Relaxed structures: PbO on MoSeTe

In the stack, the two sheets are strained by up to about 3% to share a cell.

The stack (Mo15O20Pb20Se15Te15), relaxed in r2SCAN+rVV10:
85
Lattice="12.4032 0 0 -0.2363 12.401 0 0 0 23.7714" pbc="T T F"
Se 7.164 0.274 7.008
Se 3.841 1.101 7.008
Se 0.517 1.927 7.009
Se 9.597 2.754 7.008
Se 6.274 3.58 7.006
Se 2.95 4.407 7.005
Se 12.029 5.232 7.003
Se 8.706 6.059 7.002
Se 5.384 6.887 7.002
Se 2.06 7.715 7.004
Se 11.14 8.542 7.005
Se 7.816 9.369 7.006
Se 4.492 10.196 7.006
Se 1.17 11.021 7.006
Se 10.25 11.847 7.007
Mo 12.399 0.004 8.609
Mo 9.076 0.83 8.61
Mo 5.754 1.658 8.611
Mo 2.43 2.485 8.611
Mo 11.509 3.311 8.61
Mo 8.186 4.137 8.607
Mo 4.863 4.964 8.604
Mo 1.54 5.793 8.6
Mo 10.621 6.62 8.598
Mo 7.298 7.446 8.6
Mo 3.974 8.271 8.603
Mo 0.65 9.096 8.606
Mo 9.728 9.923 8.608
Mo 6.404 10.751 8.608
Mo 3.081 11.579 8.608
Te 2.947 4.414 10.449
Te 12.03 5.242 10.441
Te 8.711 6.065 10.439
Te 5.39 6.887 10.443
Te 7.164 0.27 10.457
Te 3.842 1.1 10.46
Te 0.518 1.929 10.462
Te 9.596 2.757 10.461
Te 6.271 3.585 10.457
Te 2.064 7.711 10.451
Te 11.14 8.539 10.456
Te 7.812 9.366 10.456
Te 4.488 10.191 10.453
Te 1.166 11.015 10.451
Te 10.248 11.842 10.453
Pb 10.842 0.793 14.341
Pb 7.096 2.03 14.34
Pb 3.353 3.265 14.343
Pb 12.01 4.504 14.348
Pb 8.262 5.747 14.35
Pb 4.515 6.991 14.346
Pb 0.773 8.233 14.342
Pb 9.437 9.473 14.34
Pb 5.696 10.713 14.341
Pb 1.95 11.954 14.343
O 0.31 0.169 15.548
O 8.969 1.411 15.549
O 5.226 2.649 15.549
O 1.482 3.89 15.55
O 10.138 5.131 15.55
O 11.307 8.85 15.55
O 7.565 10.09 15.549
O 3.82 11.33 15.548
O 6.511 0.17 15.569
O 2.767 1.411 15.572
O 11.425 2.647 15.573
O 7.68 3.888 15.571
O 3.936 5.129 15.569
O 0.191 6.37 15.567
O 6.39 6.371 15.55
O 2.646 7.612 15.551
O 8.852 7.613 15.568
O 5.107 8.851 15.568
O 1.362 10.092 15.567
O 10.02 11.332 15.567
Pb 4.64 0.79 16.779
Pb 0.895 2.03 16.78
Pb 9.553 3.269 16.78
Pb 5.808 4.509 16.779
Pb 2.064 5.75 16.779
Pb 10.723 6.991 16.779
Pb 6.978 8.232 16.779
Pb 3.233 9.471 16.779
Pb 11.892 10.711 16.779
Pb 8.148 11.951 16.779
